Relaxed point defects in Y2CuGe3 (Fmmm)

Each is one defect in a periodic cell, named by the atoms that it adds and removes. Nearby atoms may have rearranged, and its site needn't be the most stable one. Unless it was free, the lattice is the bulk crystal's, which may come from another functional.

As in place of one Y atom (AsCu10Ge30Y19), relaxed in r2SCAN:
60
Lattice="-8.1526 4.1081 7.1097 -4.0763 -8.2162 -7.1097 8.1526 -24.6486 -14.2194" pbc="T T T"
Cu 0.009 -28.747 -16.573
Ge 4.171 -26.641 -15.46
Ge 0.11 -26.784 -15.38
Y 2.022 -24.665 -14.291
Y -1.985 -24.674 -14.155
Y 6.163 -24.686 -14.216
Ge -4.196 -26.678 -13.027
Ge 4.032 -22.707 -13.015
Ge -0.076 -22.535 -12.984
Cu 0.053 -20.536 -11.863
Cu -3.991 -24.681 -11.837
Ge 0.374 -24.662 -11.818
Ge 4.132 -20.56 -11.776
Y -2.028 -22.59 -10.671
Y -2.04 -18.488 -10.667
Y 2.05 -18.527 -10.658
Y 2.068 -22.559 -10.632
Y -2.022 -14.452 -10.629
Ge -0.036 -20.55 -9.553
Ge -4.343 -16.408 -9.561
Cu -4.122 -20.533 -9.471
Cu -0.047 -16.458 -9.48
Ge 4.005 -16.461 -9.543
Ge -3.944 -18.54 -8.34
Ge 0.07 -18.424 -8.325
Ge 0.077 -14.493 -8.316
Ge -3.923 -14.356 -8.295
Ge 4.157 -14.321 -8.318
Y -6.05 -16.463 -7.074
Y -2.064 -16.459 -7.088
Y -1.989 -12.341 -7.109
Y 1.98 -12.335 -7.115
Ge -8.255 -14.471 -5.939
Ge -0.078 -14.463 -5.885
Ge -4.14 -14.312 -5.887
Ge -4.2 -10.342 -5.892
Ge -0.082 -10.194 -5.89
Cu -4.039 -12.323 -4.752
Ge -8.067 -12.367 -4.678
Ge 0.043 -12.326 -4.67
Ge -3.853 -8.207 -4.662
Cu 0.142 -8.234 -4.724
Y -2.045 -14.346 -3.583
Y -6.114 -10.276 -3.56
Y -2.048 -10.333 -3.554
Y -6.12 -6.239 -3.581
As -2.038 -4.947 -3.538
Cu -4.214 -8.255 -2.374
Ge -8.195 -8.246 -2.431
Ge -4.426 -4.123 -2.394
Cu -0.067 -4.142 -2.379
Ge -3.825 -6.268 -1.292
Ge -8.071 -6.093 -1.217
Ge 0.089 -2.149 -1.215
Y -2.082 -4.144 -0.079
Y -10.245 -4.136 -0.031
Y -6.082 -4.124 0.071
Ge -4.163 -2.011 1.208
Ge -8.43 -2.142 1.308
Cu -4.048 -0.035 2.367

As in place of one Cu atom (AsCu9Ge30Y20), relaxed in r2SCAN:
60
Lattice="-8.1526 4.1081 7.1097 -4.0763 -8.2162 -7.1097 8.1526 -24.6486 -14.2194" pbc="T T T"
Cu 0.047 -28.828 -16.613
Ge -0.017 -26.884 -15.438
Ge 4.05 -26.543 -15.442
Y 6.187 -24.645 -14.256
Y -1.98 -24.694 -14.229
Y 1.975 -24.679 -14.21
Ge -4.06 -26.62 -13.027
Ge 4.102 -22.684 -13.011
Ge 0.032 -22.524 -13.004
Cu -4.105 -24.647 -11.883
Ge -0.026 -24.665 -11.793
Cu -0.014 -20.569 -11.836
Ge 4.069 -20.551 -11.797
Y -6.108 -22.604 -10.671
Y -2.026 -22.556 -10.688
Y 2.045 -22.616 -10.684
Y -2.034 -18.483 -10.657
Y 2.053 -18.511 -10.643
Cu -4.068 -20.489 -9.505
Ge 0.024 -20.546 -9.538
Ge 4.097 -16.561 -9.548
Ge -3.987 -16.432 -9.543
Cu 0.058 -16.405 -9.468
Ge -4.119 -18.548 -8.326
Ge -0.019 -18.386 -8.346
Ge 4.057 -14.482 -8.321
Ge -0.014 -14.446 -8.328
Ge -4.143 -14.312 -8.325
Y -6.116 -16.416 -7.116
Y -2.088 -16.432 -7.109
Y -1.981 -12.344 -7.131
Y 2.053 -12.3 -7.121
Ge -4.041 -10.416 -5.964
Ge 0.052 -14.453 -5.909
Ge -4.05 -14.308 -5.9
Ge 0.025 -10.18 -5.889
Ge -8.109 -14.446 -5.771
Ge -4.087 -8.282 -4.806
Cu -4.087 -12.345 -4.739
Ge -0.026 -12.316 -4.69
Cu -0.087 -8.222 -4.717
Ge -8.152 -12.293 -4.641
Y -6.045 -10.252 -3.525
Y -2.099 -10.251 -3.531
Y -6.043 -6.179 -3.525
Y -2.099 -6.187 -3.538
Ge -4.014 -3.974 -2.484
Ge -8.177 -8.22 -2.443
Cu 0.007 -4.158 -2.399
As -4.051 -7.991 -2.18
Ge -0.01 -2.183 -1.275
Ge -8.149 -6.11 -1.207
Ge -4.13 -5.897 -1.04
Y -10.258 -4.149 -0.024
Y -6.074 -4.044 0.048
Y -2.078 -4.048 0.018
Ge -8.169 -2.153 1.218
Ge -4.04 -1.954 1.215
Cu -4.027 0.007 2.377
Y -6.117 -2.047 3.544

As in place of one Ge atom (AsCu10Ge29Y20), relaxed in r2SCAN:
60
Lattice="-8.1526 4.1081 7.1097 -4.0763 -8.2162 -7.1097 8.1526 -24.6486 -14.2194" pbc="T T T"
Y 2.038 -26.703 -17.765
Cu 0.006 -28.761 -16.599
Ge -0.007 -26.806 -15.428
Ge 4.083 -26.599 -15.428
Y 1.978 -24.652 -14.218
Y -1.981 -24.642 -14.219
Y 6.196 -24.65 -14.205
Ge -4.08 -26.518 -13.015
Ge 4.072 -22.692 -13.005
Ge 0.001 -22.5 -13.005
Cu -4.075 -24.592 -11.816
Ge -0.008 -24.65 -11.797
Ge 4.078 -20.554 -11.791
Cu 0 -20.54 -11.836
Y -2.037 -22.59 -10.664
Y 2.037 -22.604 -10.664
Y -2.037 -18.476 -10.664
Y 2.037 -18.491 -10.664
Cu -4.082 -20.536 -9.49
Ge 0 -20.54 -9.532
Ge -4.094 -16.433 -9.54
Cu 0.001 -16.431 -9.496
Ge 4.076 -16.441 -9.52
Ge -4.07 -18.579 -8.324
Ge 0.004 -18.391 -8.327
Ge 0.001 -14.468 -8.332
Ge -4.078 -14.288 -8.332
Ge 4.077 -14.287 -8.327
Y -6.059 -16.439 -7.112
Y -2.097 -16.425 -7.115
Y -1.979 -12.331 -7.115
Y 1.983 -12.317 -7.112
Ge -8.153 -14.473 -5.896
Ge -0.001 -14.443 -5.903
Ge -4.076 -14.313 -5.903
Ge -4.073 -10.455 -5.905
Ge 0.005 -10.172 -5.895
Cu -4.077 -12.381 -4.707
Ge -8.145 -12.323 -4.687
Ge -0.001 -12.31 -4.681
As -4.076 -8.216 -4.702
Cu 0.004 -8.216 -4.729
Y -6.099 -10.279 -3.561
Y -2.051 -10.278 -3.559
Y -6.101 -6.154 -3.559
Y -2.053 -6.153 -3.561
Y 2.038 -6.162 -3.555
Ge -8.135 -8.215 -2.43
Cu -4.076 -8.216 -2.384
Ge -4.076 -4.099 -2.411
Cu -0.001 -4.11 -2.386
Ge -4.077 -6.253 -1.217
Ge -8.159 -6.07 -1.215
Ge -0.004 -2.149 -1.217
Y -10.272 -4.107 0.014
Y -6.055 -4.105 0.001
Y -2.095 -4.115 0
Ge -8.155 -2.148 1.218
Ge -4.074 -1.96 1.218
Cu -4.08 0 2.381

In in place of one Y atom (Cu10Ge30InY19), relaxed in r2SCAN:
60
Lattice="-8.1526 4.1081 7.1097 -4.0763 -8.2162 -7.1097 8.1526 -24.6486 -14.2194" pbc="T T T"
Cu -0.017 -28.76 -16.586
Ge 0.041 -26.775 -15.455
Ge 4.088 -26.605 -15.431
Y -1.958 -24.65 -14.246
Y 6.158 -24.676 -14.239
Y 2.004 -24.616 -14.241
Ge -4.04 -26.642 -13.029
Ge 4.094 -22.681 -12.999
Ge 0.006 -22.492 -13.035
Cu -3.985 -24.708 -11.798
Ge 0.114 -24.613 -11.837
Cu 0 -20.548 -11.842
Ge 4.1 -20.539 -11.777
Y -6.099 -22.587 -10.67
Y -2.033 -22.586 -10.674
Y 2.045 -22.594 -10.658
Y -2.046 -18.488 -10.669
Y 2.042 -18.484 -10.659
Ge 0.002 -20.564 -9.54
Cu -4.074 -20.539 -9.498
Ge -3.953 -16.456 -9.492
Cu 0.022 -16.424 -9.476
Ge 4.08 -16.404 -9.541
Ge 4.097 -14.234 -8.356
Ge -4.074 -18.58 -8.321
Ge -0.03 -18.409 -8.344
Ge 0.001 -14.463 -8.308
Ge -4.072 -14.315 -8.285
Y -2.054 -16.454 -7.068
Y -6.028 -16.413 -7.094
Y -1.971 -12.329 -7.111
Y 1.98 -12.315 -7.111
Ge -8.17 -14.463 -5.867
Ge 0.015 -14.502 -5.87
Ge -4.055 -14.289 -5.867
Ge -4.077 -10.368 -5.927
Ge -0.008 -10.142 -5.871
Ge -8.166 -12.321 -4.667
Cu -4.068 -12.311 -4.733
Ge 0.005 -12.322 -4.694
Ge -4.176 -8.246 -4.727
Cu -0.081 -8.152 -4.69
Y -2.035 -10.274 -3.564
Y -10.175 -10.265 -3.548
Y -6.112 -10.265 -3.549
Y -6.122 -6.164 -3.549
In -2.033 -6.158 -3.535
Ge -8.15 -8.214 -2.422
Cu -3.995 -8.144 -2.42
Cu -0.081 -4.177 -2.422
Ge -4.2 -4.08 -2.382
Ge -4.064 -6.22 -1.176
Ge -8.141 -6.072 -1.199
Ge -0.008 -2.196 -1.248
Y -10.262 -4.102 -0.026
Y -6.091 -4.082 0.043
Y -2.116 -4.123 0.015
Ge -8.184 -2.108 1.191
Ge -4.088 -1.963 1.22
Cu -4.071 0.002 2.384

In in place of one Cu atom (Cu9Ge30InY20), relaxed in r2SCAN:
60
Lattice="-8.1526 4.1081 7.1097 -4.0763 -8.2162 -7.1097 8.1526 -24.6486 -14.2194" pbc="T T T"
Y 2.061 -26.722 -17.778
Cu 0.081 -28.768 -16.582
Ge -0.075 -26.799 -15.436
Ge 4 -26.591 -15.443
Y 6.135 -24.645 -14.285
Y -2.012 -24.697 -14.207
Y 1.979 -24.649 -14.199
Ge -4.015 -26.579 -13.019
Ge 4.151 -22.684 -13.003
Ge 0.122 -22.484 -12.959
Cu -4.142 -24.626 -11.85
Ge -0.023 -24.636 -11.782
Cu -0.071 -20.528 -11.811
Ge 4.052 -20.539 -11.774
Y -2.016 -22.568 -10.674
Y 2.059 -22.612 -10.652
Y -2.023 -18.506 -10.671
Y 2.061 -18.474 -10.646
Ge 4.204 -16.467 -9.567
Cu -4.002 -20.518 -9.491
Ge 0.083 -20.544 -9.519
Ge -3.893 -16.426 -9.547
Cu 0.104 -16.423 -9.486
Ge -4.197 -18.55 -8.332
Ge -0.084 -18.391 -8.335
Ge -0.12 -14.464 -8.332
Ge -4.214 -14.31 -8.331
Ge 3.819 -14.465 -8.226
Y -2.092 -16.433 -7.098
Y -1.978 -12.334 -7.132
Y 1.98 -12.326 -7.056
Y -6.01 -16.439 -7.02
Ge -8.009 -14.467 -5.851
Ge 0.087 -14.458 -5.91
Ge -3.968 -14.3 -5.902
Ge -3.987 -10.406 -5.922
Ge 0.1 -10.172 -5.898
Ge -4.263 -8.224 -4.848
Ge -8.224 -12.319 -4.673
Cu -4.152 -12.349 -4.744
Ge -0.037 -12.325 -4.685
Cu -0.103 -8.211 -4.724
Y -6.12 -10.318 -3.571
Y -1.994 -10.32 -3.62
Y -6.114 -6.114 -3.566
Y -2.002 -6.099 -3.612
Ge -3.955 -4.068 -2.451
Ge -8.027 -8.215 -2.423
Cu 0.099 -4.126 -2.369
In -3.755 -8.21 -2.338
Ge -8.272 -6.08 -1.209
Ge -0.088 -2.159 -1.228
Ge -4.361 -6.07 -1.112
Y -10.259 -4.106 0.01
Y -2.103 -4.097 0.018
Y -6.098 -4.036 0.023
Ge -8.109 -2.133 1.217
Ge -4.025 -1.96 1.21
Cu -4.115 0.002 2.384
Y -6.106 -2.02 3.548

In in place of one Ge atom (Cu10Ge29InY20), relaxed in r2SCAN:
60
Lattice="-8.1526 4.1081 7.1097 -4.0763 -8.2162 -7.1097 8.1526 -24.6486 -14.2194" pbc="T T T"
Cu -0.026 -28.766 -16.595
Ge 0.011 -26.799 -15.439
Ge 4.08 -26.589 -15.44
Y -1.98 -24.652 -14.219
Y 1.981 -24.649 -14.218
Y 6.172 -24.646 -14.225
Ge -4.076 -26.605 -13.008
Ge 4.072 -22.684 -13.003
Ge 0.005 -22.497 -12.994
Cu -4.081 -24.631 -11.867
Ge 0.004 -24.642 -11.795
Cu 0.001 -20.55 -11.811
Ge 4.084 -20.532 -11.786
Y -2.035 -22.582 -10.668
Y 2.048 -22.596 -10.654
Y -2.038 -18.486 -10.646
Y 2.04 -18.487 -10.646
Cu -4.081 -20.522 -9.487
Ge 0.002 -20.547 -9.514
Ge -4.07 -16.427 -9.541
Cu 0.006 -16.424 -9.464
Ge 4.073 -16.445 -9.532
Ge -4.077 -18.564 -8.326
Ge -0.001 -18.395 -8.323
Ge -0.012 -14.453 -8.328
Ge -4.139 -14.291 -8.324
Ge 4.076 -14.317 -8.312
Y -6.033 -16.48 -7.073
Y -2.102 -16.424 -7.113
Y 1.96 -12.374 -7.077
Y -1.982 -12.322 -7.117
Ge 0.002 -14.45 -5.903
Ge -4.076 -14.286 -5.893
Ge -4.077 -10.37 -5.908
Ge -0.003 -10.182 -5.895
Ge -8.15 -14.454 -5.812
Cu -4.072 -12.323 -4.725
Ge -0.004 -12.319 -4.677
Ge -4.077 -8.227 -4.726
Cu 0 -8.219 -4.733
Ge -8.159 -12.314 -4.649
Y -2.038 -14.365 -3.561
Y -6.118 -10.278 -3.559
Y -2.038 -10.279 -3.563
Y -6.129 -6.166 -3.617
Y -2.024 -6.163 -3.618
Y 2.027 -6.158 -3.546
Cu -4.072 -8.331 -2.454
Ge -4.08 -4.038 -2.461
Ge -8.161 -8.215 -2.436
Cu 0.016 -4.116 -2.384
In -4.076 -6.262 -1.224
Ge -8.087 -6.08 -1.216
Ge 0.006 -2.155 -1.222
Y -10.242 -4.114 -0.008
Y -6.071 -4.063 0.031
Y -2.084 -4.061 0.03
Ge -8.153 -2.14 1.214
Ge -4.079 -1.97 1.215
Cu -4.076 -0.007 2.372

Al in place of one Y atom (AlCu10Ge30Y19), relaxed in r2SCAN:
60
Lattice="-8.1526 4.1081 7.1097 -4.0763 -8.2162 -7.1097 8.1526 -24.6486 -14.2194" pbc="T T T"
Cu 0.044 -28.755 -16.545
Ge 4.194 -26.614 -15.465
Ge 0.041 -26.806 -15.249
Y 2.039 -24.659 -14.287
Y 6.189 -24.669 -14.267
Y -1.917 -24.686 -14.192
Ge -4.012 -26.64 -13.003
Ge 4.135 -22.696 -13.026
Ge 0.041 -22.523 -13.02
Ge 0.205 -24.729 -11.892
Cu 0.089 -20.537 -11.885
Cu -3.939 -24.672 -11.827
Ge 4.119 -20.562 -11.758
Y -6.083 -22.584 -10.68
Y -1.984 -22.59 -10.706
Y 2.09 -22.631 -10.66
Y -2.01 -18.502 -10.694
Y 2.092 -18.524 -10.655
Y -1.967 -14.395 -10.645
Ge -4.077 -16.455 -9.825
Ge 0.034 -20.559 -9.576
Cu -4.05 -20.541 -9.526
Cu 0.085 -16.462 -9.483
Ge 4.078 -16.502 -9.541
Ge -4.039 -18.523 -8.387
Ge -4.078 -14.386 -8.39
Ge 4.093 -14.319 -8.36
Ge -0.003 -18.429 -8.327
Ge 0.032 -14.488 -8.325
Y -5.986 -16.465 -7.154
Y -2.052 -16.466 -7.111
Y -1.937 -12.336 -7.133
Y 2.021 -12.322 -7.139
Ge -8.158 -14.465 -5.94
Ge 0.024 -14.481 -5.891
Ge -4.01 -14.339 -5.932
Ge -4.097 -10.422 -5.939
Ge -0.007 -9.902 -5.723
Cu -4.081 -12.377 -4.756
Ge 0.061 -12.282 -4.752
Ge -8.093 -12.354 -4.684
Ge -4.143 -8.282 -4.745
Cu -1.944 -7.536 -4.022
Y -2.037 -10.41 -3.57
Y -6.084 -10.304 -3.561
Y -6.084 -6.185 -3.556
Al -1.975 -5.182 -3.54
Ge -8.101 -8.229 -2.441
Cu -3.949 -8.234 -2.433
Ge -4.253 -4.095 -2.404
Cu -0.016 -4.147 -2.422
Ge -3.877 -6.26 -1.279
Ge 0.063 -2.173 -1.259
Ge -8.081 -6.1 -1.124
Y -2.057 -4.146 -0.069
Y -10.245 -4.158 -0.036
Y -6.057 -4.107 0.051
Ge -4.102 -1.993 1.196
Ge -8.285 -2.561 1.61
Cu -4.01 -0.024 2.356

Al in place of one Cu atom (AlCu9Ge30Y20), relaxed in r2SCAN:
60
Lattice="-8.1526 4.1081 7.1097 -4.0763 -8.2162 -7.1097 8.1526 -24.6486 -14.2194" pbc="T T T"
Cu 0.003 -28.776 -16.602
Ge 0.001 -26.817 -15.438
Ge 4.076 -26.589 -15.438
Y -1.979 -24.66 -14.219
Y 1.979 -24.659 -14.212
Y 6.174 -24.641 -14.23
Ge -4.081 -26.579 -13.02
Ge 4.065 -22.689 -13.004
Ge -0.001 -22.506 -12.965
Cu -4.077 -24.624 -11.853
Ge -0.01 -24.662 -11.784
Ge 4.081 -20.551 -11.794
Cu 0 -20.54 -11.815
Y -2.04 -22.586 -10.66
Y 2.036 -22.603 -10.663
Y -2.036 -18.478 -10.663
Y 2.04 -18.495 -10.66
Ge 4.074 -16.474 -9.557
Cu -4.08 -20.521 -9.493
Ge 0 -20.54 -9.522
Ge -4.056 -16.433 -9.54
Cu 0.002 -16.418 -9.488
Ge -4.074 -18.567 -8.321
Ge 0.005 -18.384 -8.334
Ge 0.003 -14.459 -8.326
Ge 4.079 -14.379 -8.277
Ge -4.08 -14.298 -8.326
Y -6.081 -16.437 -7.11
Y -2.096 -16.426 -7.116
Y -1.981 -12.33 -7.116
Y 2.004 -12.32 -7.11
Ge -8.151 -14.467 -5.855
Ge -0.001 -14.452 -5.902
Ge -4.076 -14.305 -5.902
Ge -4.072 -10.394 -5.911
Ge 0.011 -10.176 -5.894
Ge -4.076 -8.216 -4.761
Ge -8.142 -12.311 -4.674
Cu -4.076 -12.349 -4.744
Ge -0.004 -12.314 -4.684
Cu -0.024 -8.216 -4.731
Y -2.038 -14.378 -3.559
Y -6.1 -10.27 -3.552
Y -2.053 -10.271 -3.556
Y -6.1 -6.161 -3.556
Y -2.052 -6.162 -3.552
Ge -8.173 -8.215 -2.431
Al -4.076 -8.216 -2.361
Ge -4.074 -4.067 -2.448
Cu -0.002 -4.123 -2.378
Ge -4.079 -6.161 -1.167
Ge -8.155 -6.081 -1.212
Ge -0.005 -2.157 -1.225
Y -10.25 -4.116 -0.01
Y -6.055 -4.098 0.007
Y -2.097 -4.097 0.001
Ge -8.151 -2.148 1.21
Ge -4.078 -1.96 1.21
Cu -4.052 0 2.379
Y -6.114 -2.054 3.55

Al in place of one Ge atom (AlCu10Ge29Y20), relaxed in r2SCAN:
60
Lattice="-8.1526 4.1081 7.1097 -4.0763 -8.2162 -7.1097 8.1526 -24.6486 -14.2194" pbc="T T T"
Cu -0.044 -28.763 -16.595
Ge 0.013 -26.798 -15.439
Ge 4.084 -26.616 -15.445
Y -1.979 -24.649 -14.219
Y 1.98 -24.648 -14.222
Y 6.173 -24.649 -14.221
Ge -4.075 -26.61 -12.997
Ge 4.074 -22.681 -13.003
Ge 0.008 -22.489 -13.002
Cu -4.081 -24.639 -11.832
Ge -0.005 -24.64 -11.798
Cu 0 -20.518 -11.839
Ge 4.088 -20.534 -11.787
Y -6.107 -22.589 -10.663
Y -2.037 -22.589 -10.666
Y 2.045 -22.591 -10.662
Y -2.031 -18.491 -10.663
Y 2.034 -18.485 -10.661
Cu -4.078 -20.537 -9.485
Ge -0.002 -20.543 -9.534
Ge -4.047 -16.434 -9.54
Cu 0.008 -16.43 -9.476
Ge 4.069 -16.435 -9.529
Ge -4.079 -18.572 -8.327
Ge 0 -18.399 -8.32
Ge -0.013 -14.462 -8.325
Ge -4.139 -14.293 -8.324
Ge 4.074 -14.282 -8.331
Y -6.046 -16.451 -7.101
Y -2.096 -16.429 -7.107
Y -1.983 -12.325 -7.111
Y 1.973 -12.347 -7.103
Ge 0.011 -14.462 -5.894
Ge -8.152 -14.45 -5.924
Ge -4.065 -14.286 -5.889
Ge -4.09 -10.362 -5.902
Ge -0.018 -10.183 -5.893
Ge -8.154 -12.332 -4.668
Cu -4.067 -12.32 -4.724
Ge -0.001 -12.322 -4.678
Ge -4.076 -8.227 -4.684
Cu -0.004 -8.219 -4.732
Y -6.119 -10.267 -3.552
Y -2.042 -10.269 -3.553
Y -6.118 -6.177 -3.582
Y -2.034 -6.175 -3.581
Y 2.028 -6.164 -3.552
Ge -8.18 -8.219 -2.436
Cu -4.073 -8.21 -2.38
Ge -4.078 -4.126 -2.408
Cu 0.027 -4.115 -2.385
Al -4.076 -6.249 -1.223
Ge -8.085 -6.081 -1.217
Ge 0.01 -2.15 -1.224
Y -10.248 -4.113 -0.004
Y -6.063 -4.092 0.017
Y -2.091 -4.089 0.016
Ge -8.155 -2.142 1.214
Ge -4.084 -1.974 1.213
Cu -4.073 -0.007 2.369

Cd in place of one Y atom (CdCu10Ge30Y19), relaxed in r2SCAN:
60
Lattice="-8.1526 4.1081 7.1097 -4.0763 -8.2162 -7.1097 8.1526 -24.6486 -14.2194" pbc="T T T"
Cu -0.007 -28.767 -16.594
Ge 0.07 -26.795 -15.434
Ge 4.178 -26.628 -15.443
Y 2.012 -24.65 -14.265
Y -1.97 -24.667 -14.214
Y 6.177 -24.672 -14.201
Ge -4.085 -26.642 -12.996
Ge 4.076 -22.7 -13.009
Ge -0.059 -22.515 -13.004
Cu -4.065 -24.67 -11.814
Ge 0.279 -24.634 -11.831
Cu 0.024 -20.551 -11.839
Ge 4.105 -20.549 -11.792
Y -2.026 -22.582 -10.667
Y -2.044 -18.478 -10.657
Y 2.045 -18.506 -10.66
Y 2.06 -22.579 -10.647
Y -2.021 -14.43 -10.647
Ge -0.014 -20.554 -9.535
Cu -4.106 -20.546 -9.484
Ge -4.198 -16.439 -9.54
Cu -0.011 -16.445 -9.48
Ge 4.037 -16.439 -9.541
Ge -4.01 -18.575 -8.331
Ge 0.019 -18.413 -8.318
Ge 0.028 -14.482 -8.314
Ge -4.032 -14.321 -8.321
Ge 4.134 -14.288 -8.328
Y -2.079 -16.46 -7.104
Y -6.049 -16.441 -7.087
Y -1.979 -12.337 -7.11
Y 1.979 -12.325 -7.115
Ge -8.221 -14.479 -5.888
Ge -0.015 -14.482 -5.882
Ge -4.102 -14.299 -5.896
Ge -4.161 -10.365 -5.905
Ge -0.065 -10.185 -5.887
Ge -8.104 -12.346 -4.675
Cu -4.044 -12.327 -4.74
Ge 0.04 -12.333 -4.68
Ge -3.956 -8.231 -4.68
Cu 0.067 -8.206 -4.729
Y -2.039 -14.351 -3.574
Y -6.11 -10.267 -3.56
Y -2.041 -10.312 -3.556
Y -6.123 -6.217 -3.573
Cd -2.041 -5.395 -3.531
Ge -8.179 -8.234 -2.427
Cu -4.135 -8.209 -2.378
Ge -4.362 -4.091 -2.385
Cu -0.003 -4.133 -2.4
Ge -3.956 -6.244 -1.219
Ge -8.089 -6.089 -1.212
Ge 0.041 -2.167 -1.222
Y -10.246 -4.118 -0.021
Y -2.099 -4.141 -0.015
Y -6.083 -4.119 0.054
Ge -8.287 -2.13 1.227
Ge -4.145 -1.987 1.209
Cu -4.046 -0.022 2.375

Cd in place of one Cu atom (CdCu9Ge30Y20), relaxed in r2SCAN:
60
Lattice="-8.1526 4.1081 7.1097 -4.0763 -8.2162 -7.1097 8.1526 -24.6486 -14.2194" pbc="T T T"
Cu 0.039 -28.766 -16.595
Ge -0.025 -26.806 -15.435
Ge 4.053 -26.592 -15.435
Y 6.159 -24.643 -14.255
Y -1.99 -24.67 -14.213
Y 1.988 -24.66 -14.205
Ge -4.059 -26.568 -13.025
Ge 4.098 -22.687 -13.003
Ge 0.039 -22.496 -12.948
Cu -4.098 -24.624 -11.851
Ge 0 -24.649 -11.782
Cu -0.02 -20.535 -11.809
Ge 4.066 -20.542 -11.787
Y -6.105 -22.6 -10.669
Y -2.028 -22.581 -10.66
Y 2.055 -22.605 -10.651
Y -2.04 -18.479 -10.655
Y 2.047 -18.484 -10.652
Ge 4.124 -16.476 -9.561
Cu -4.05 -20.527 -9.491
Ge 0.029 -20.539 -9.516
Ge -4.061 -16.428 -9.541
Cu 0.042 -16.422 -9.484
Ge -4.117 -18.564 -8.325
Ge -0.029 -18.385 -8.333
Ge -0.035 -14.462 -8.327
Ge -4.119 -14.294 -8.326
Ge 4.007 -14.444 -8.233
Y -2.102 -16.426 -7.117
Y -1.971 -12.331 -7.124
Y 1.979 -12.319 -7.06
Y -6.038 -16.436 -7.049
Ge 0.03 -14.454 -5.904
Ge -4.04 -14.3 -5.901
Ge -4.042 -10.405 -5.918
Ge 0.038 -10.173 -5.896
Ge -8.107 -14.466 -5.838
Ge -4.125 -8.217 -4.85
Ge -8.182 -12.313 -4.671
Cu -4.099 -12.347 -4.742
Ge -0.007 -12.32 -4.684
Cu -0.032 -8.211 -4.731
Y -6.119 -10.317 -3.574
Y -2.013 -10.318 -3.593
Y -6.119 -6.116 -3.576
Y -2.017 -6.105 -3.588
Y -10.187 -10.262 -3.549
Ge -4.036 -4.059 -2.45
Ge -8.08 -8.217 -2.427
Cd -3.966 -8.213 -2.365
Cu 0.04 -4.116 -2.374
Ge -8.182 -6.079 -1.213
Ge -0.023 -2.154 -1.224
Ge -4.159 -6.091 -1.122
Y -10.243 -4.108 -0.016
Y -6.071 -4.074 0.014
Y -2.093 -4.094 0.008
Ge -8.137 -2.14 1.214
Ge -4.052 -1.96 1.214
Cu -4.082 0 2.383

Cd in place of one Ge atom (CdCu10Ge29Y20), relaxed in r2SCAN:
60
Lattice="-8.1526 4.1081 7.1097 -4.0763 -8.2162 -7.1097 8.1526 -24.6486 -14.2194" pbc="T T T"
Cu -0.063 -28.774 -16.592
Ge 0.032 -26.805 -15.443
Ge 4.091 -26.593 -15.45
Y -1.978 -24.653 -14.219
Y 1.98 -24.65 -14.218
Y 6.172 -24.645 -14.226
Ge -4.078 -26.607 -13.004
Ge 4.079 -22.682 -13.003
Ge 0.015 -22.493 -12.995
Cu -4.087 -24.626 -11.864
Ge -0.007 -24.641 -11.795
Cu -0.003 -20.542 -11.811
Ge 4.088 -20.532 -11.783
Y -2.034 -22.586 -10.665
Y 2.054 -22.596 -10.654
Y -2.032 -18.489 -10.653
Y 2.038 -18.488 -10.652
Ge 0.001 -20.55 -9.515
Cu -4.084 -20.517 -9.485
Ge -4.045 -16.423 -9.543
Cu 0.015 -16.42 -9.456
Ge 4.065 -16.448 -9.528
Ge -4.086 -18.556 -8.327
Ge 0.001 -18.397 -8.323
Ge -0.026 -14.445 -8.327
Ge -4.21 -14.294 -8.325
Ge 4.069 -14.312 -8.32
Y -6.048 -16.479 -7.075
Y -2.102 -16.424 -7.111
Y 1.976 -12.372 -7.08
Y -1.982 -12.322 -7.117
Ge 0.022 -14.446 -5.903
Ge -4.055 -14.289 -5.893
Ge -4.094 -10.372 -5.909
Ge -0.022 -10.181 -5.896
Ge -8.149 -14.449 -5.835
Cu -4.069 -12.325 -4.723
Ge 0.001 -12.316 -4.676
Ge -4.071 -8.234 -4.722
Cu -0.002 -8.219 -4.733
Ge -8.158 -12.322 -4.643
Y -2.028 -14.365 -3.559
Y -6.122 -10.275 -3.557
Y -2.043 -10.28 -3.56
Y -6.112 -6.174 -3.616
Y -2.043 -6.171 -3.619
Y 2.018 -6.159 -3.545
Ge -4.083 -4.054 -2.451
Cu -4.068 -8.317 -2.449
Ge -8.176 -8.213 -2.443
Cu 0.038 -4.123 -2.384
Cd -4.074 -6.239 -1.215
Ge -8.025 -6.087 -1.217
Ge 0.018 -2.159 -1.224
Y -10.241 -4.118 -0.012
Y -6.065 -4.059 0.04
Y -2.091 -4.055 0.037
Ge -8.163 -2.138 1.213
Ge -4.09 -1.976 1.212
Cu -4.069 -0.01 2.366
